Relaxed structures: Fm-3m CaF2(110) on Cmc21 SrBi2Ta2O9(100)

3 cells of CaF2(110) on 2 of SrBi2Ta2O9(100), with [001] along [010]; the film is strained by +2.0% and −4.1% in the plane and +1.7% along its normal. The learned potential PET-MAD placed the film on the substrate, for up to three pairs of terminations. DFT then relaxed up to 6 Å on each side of the interface, with the rest of the substrate held and the rest of the film rigid, and the same atoms of each slab alone.

The interface (16 Bi, 30 Ca, 60 F, 72 O, 8 Sr and 16 Ta atoms), relaxed in r2SCAN+rVV10:
202
Lattice="0 5.5331 0 -11.036 0 0 0 0 60.48" pbc="T T F"
O -9.643 0.342 7.906
O -4.125 0.342 7.906
O -6.881 5.213 7.906
O -1.363 5.213 7.906
Bi -5.739 0.95 9.016
Bi -0.221 0.95 9.016
Bi -8.499 4.596 9.004
Bi -2.981 4.596 9.004
O -8.164 0.779 10.317
O -2.646 0.779 10.317
O -10.921 4.758 10.317
O -5.403 4.758 10.317
Ta -8.202 1.353 12.118
Ta -2.684 1.353 12.118
O -6.742 2.709 12.056
O -1.224 2.709 12.056
O -9.503 2.82 12.062
O -3.985 2.82 12.062
Ta -10.962 4.178 12.117
Ta -5.444 4.178 12.117
O -9.591 0.042 12.577
O -4.073 0.042 12.577
O -6.831 5.49 12.578
O -1.313 5.49 12.578
Sr -11.002 1.392 14.194
Sr -5.484 1.392 14.194
O -8.145 1.611 14.194
O -2.627 1.611 14.194
O -10.904 3.922 14.194
O -5.386 3.922 14.194
Sr -8.243 4.141 14.194
Sr -2.725 4.141 14.194
O -9.626 0.084 15.907
O -4.108 0.084 15.907
O -6.867 5.449 15.907
O -1.349 5.449 15.907
Ta -8.203 1.373 16.296
Ta -2.686 1.373 16.296
O -6.672 2.648 16.295
O -1.154 2.648 16.295
O -9.431 2.885 16.295
O -3.913 2.885 16.295
Ta -10.963 4.16 16.296
Ta -5.444 4.16 16.296
O -8.125 1.032 18.144
O -2.607 1.032 18.144
O -10.884 4.501 18.144
O -5.366 4.501 18.144
Bi -5.731 1.216 19.139
Bi -0.213 1.216 19.139
Bi -8.49 4.317 19.139
Bi -2.972 4.317 19.139
O -9.74 0.055 20.415
O -4.222 0.055 20.415
O -6.981 2.712 20.35
O -1.463 2.712 20.35
O -9.74 2.821 20.35
O -4.222 2.821 20.35
O -6.981 5.478 20.415
O -1.463 5.478 20.415
Bi -8.49 1.55 21.627
Bi -2.972 1.55 21.627
Bi -5.731 3.983 21.627
Bi -0.213 3.983 21.627
O -10.884 1.734 22.621
O -5.366 1.734 22.621
O -8.125 3.799 22.621
O -2.607 3.799 22.621
O -9.431 0.118 24.47
O -3.913 0.118 24.47
Ta -10.963 1.393 24.47
Ta -5.444 1.393 24.47
Ta -8.203 4.14 24.47
Ta -2.686 4.14 24.47
O -6.672 5.415 24.47
O -1.154 5.415 24.47
O -6.867 2.682 24.858
O -1.349 2.682 24.858
O -9.626 2.851 24.858
O -4.108 2.851 24.858
O -10.904 1.156 26.571
O -5.386 1.156 26.571
Sr -8.243 1.375 26.571
Sr -2.725 1.375 26.571
Sr -11.002 4.158 26.571
Sr -5.484 4.158 26.571
O -8.145 4.378 26.571
O -2.627 4.378 26.571
O -6.841 2.736 28.22
O -1.316 2.732 28.2
O -9.572 2.799 28.197
O -4.055 2.786 28.206
Ta -2.682 4.128 28.639
O -9.522 0.038 28.699
O -4.016 0.024 28.688
Ta -10.956 1.421 28.656
Ta -5.464 1.418 28.656
Ta -8.209 4.128 28.674
O -6.783 5.502 28.706
O -1.266 5.51 28.71
O -5.358 1.947 30.447
O -10.875 1.975 30.429
O -8.184 3.601 30.51
O -2.633 3.553 30.473
Bi -2.957 1.522 31.166
Bi -8.347 1.655 31.428
Bi -0.288 3.304 32.234
Bi -5.503 3.543 32.282
O -1.444 1.655 32.617
O -6.851 2.098 32.816
O -3.917 2.359 32.803
O -9.648 2.3 32.891
F -5.37 3.77 34.473
F -0.687 3.31 34.557
Ca -2.593 1.833 34.803
F -8.259 0.396 34.965
F -0.833 0.509 35.076
F -4.525 0.767 35.094
Ca -10.002 1.79 35.139
Ca -6.52 1.825 35.121
F -8.271 3.152 35.246
F -2.789 3.356 36.502
Ca -4.584 4.76 36.835
F -2.704 0.598 36.943
Ca -8.251 4.604 36.907
Ca -0.912 4.69 36.886
F -10.061 0.47 37.022
F -6.457 0.5 36.989
F -10.223 3.211 36.957
F -6.291 3.233 36.972
F -4.491 3.326 38.829
F -0.986 3.302 38.826
F -8.248 0.492 38.913
F -4.578 0.488 38.859
F -0.903 0.476 38.884
Ca -10.105 1.88 38.889
Ca -6.403 1.899 38.884
Ca -2.746 1.867 38.876
F -8.262 3.284 38.853
F -10.096 0.528 40.812
F -6.417 0.528 40.812
F -2.738 0.528 40.812
F -10.096 3.243 40.812
F -6.417 3.243 40.812
F -2.738 3.243 40.812
Ca -8.257 4.652 40.812
Ca -4.578 4.652 40.812
Ca -0.899 4.652 40.812
F -8.256 0.477 42.763
F -4.578 0.477 42.763
F -0.899 0.477 42.763
Ca -10.096 1.885 42.763
Ca -6.417 1.885 42.763
Ca -2.738 1.885 42.763
F -8.256 3.294 42.762
F -4.577 3.294 42.762
F -0.899 3.294 42.762
F -10.096 0.528 44.713
F -6.417 0.528 44.713
F -2.738 0.528 44.713
F -10.096 3.243 44.713
F -6.417 3.243 44.713
F -2.738 3.243 44.713
Ca -8.257 4.652 44.713
Ca -4.578 4.652 44.713
Ca -0.899 4.652 44.713
F -8.256 0.477 46.663
F -4.578 0.477 46.663
F -0.899 0.477 46.663
Ca -10.096 1.885 46.663
Ca -6.417 1.885 46.663
Ca -2.738 1.885 46.663
F -8.256 3.294 46.663
F -4.577 3.294 46.663
F -0.899 3.294 46.663
F -10.096 0.529 48.621
F -6.417 0.529 48.621
F -2.738 0.529 48.621
F -10.095 3.243 48.622
F -6.417 3.243 48.622
F -2.738 3.243 48.622
Ca -8.257 4.652 48.589
Ca -4.578 4.652 48.589
Ca -0.899 4.652 48.589
F -8.254 0.486 50.539
F -4.576 0.486 50.539
F -0.897 0.486 50.539
F -8.255 3.288 50.541
F -4.576 3.288 50.541
F -0.897 3.288 50.541
Ca -10.095 1.887 50.655
Ca -6.416 1.887 50.655
Ca -2.737 1.887 50.655
Ca -8.254 4.653 52.336
Ca -4.575 4.653 52.336
Ca -0.896 4.653 52.336
F -10.093 0.447 52.537
F -6.414 0.447 52.537
F -2.736 0.447 52.537
F -10.094 3.328 52.545
F -6.415 3.328 52.545
F -2.736 3.328 52.545

The strained slab of Fm-3m CaF2(110) alone (30 Ca and 60 F atoms), relaxed in r2SCAN+rVV10:
90
Lattice="0 5.5331 0 -11.036 0 0 0 0 30.72" pbc="T T F"
F -8.253 0.556 6.578
F -4.574 0.556 6.578
F -0.896 0.556 6.579
F -8.253 3.217 6.58
F -4.574 3.217 6.58
F -0.896 3.217 6.579
Ca -10.092 1.887 6.767
Ca -6.413 1.886 6.767
Ca -2.735 1.886 6.767
Ca -8.253 4.653 8.458
Ca -4.575 4.653 8.459
Ca -0.896 4.653 8.458
F -10.092 0.52 8.567
F -6.414 0.519 8.567
F -2.736 0.52 8.568
F -10.093 3.253 8.568
F -6.414 3.252 8.568
F -2.735 3.253 8.568
F -8.254 0.478 10.483
F -4.575 0.478 10.483
F -0.897 0.478 10.482
Ca -10.093 1.887 10.518
Ca -6.415 1.887 10.518
Ca -2.736 1.887 10.518
F -8.254 3.296 10.483
F -4.575 3.296 10.483
F -0.896 3.296 10.483
F -10.094 0.529 12.436
F -6.415 0.529 12.436
F -2.736 0.529 12.436
F -10.094 3.245 12.436
F -6.415 3.245 12.436
F -2.737 3.245 12.436
Ca -8.255 4.653 12.436
Ca -4.576 4.653 12.436
Ca -0.897 4.653 12.436
F -8.255 0.478 14.386
F -4.576 0.478 14.386
F -0.897 0.478 14.386
Ca -10.094 1.887 14.386
Ca -6.415 1.887 14.386
Ca -2.737 1.887 14.386
F -8.255 3.295 14.386
F -4.576 3.295 14.386
F -0.897 3.295 14.386
F -10.094 0.529 16.336
F -6.415 0.529 16.336
F -2.736 0.529 16.336
F -10.094 3.245 16.337
F -6.415 3.245 16.337
F -2.737 3.245 16.337
Ca -8.255 4.653 16.337
Ca -4.576 4.653 16.337
Ca -0.897 4.653 16.337
F -8.255 0.478 18.287
F -4.576 0.478 18.287
F -0.897 0.478 18.287
Ca -10.094 1.887 18.287
Ca -6.415 1.887 18.287
Ca -2.737 1.887 18.287
F -8.255 3.295 18.287
F -4.576 3.295 18.287
F -0.897 3.295 18.287
F -10.094 0.53 20.245
F -6.415 0.53 20.245
F -2.736 0.53 20.245
F -10.094 3.244 20.246
F -6.415 3.244 20.246
F -2.736 3.244 20.246
Ca -8.255 4.653 20.213
Ca -4.576 4.653 20.213
Ca -0.898 4.653 20.213
F -8.253 0.487 22.163
F -4.574 0.487 22.163
F -0.895 0.487 22.163
F -8.253 3.289 22.164
F -4.574 3.289 22.164
F -0.895 3.289 22.164
Ca -10.093 1.888 22.279
Ca -6.414 1.888 22.279
Ca -2.735 1.888 22.279
Ca -8.252 4.654 23.96
Ca -4.573 4.654 23.96
Ca -0.895 4.654 23.96
F -10.091 0.448 24.16
F -6.412 0.448 24.16
F -2.734 0.448 24.16
F -10.092 3.33 24.168
F -6.413 3.33 24.168
F -2.735 3.33 24.168
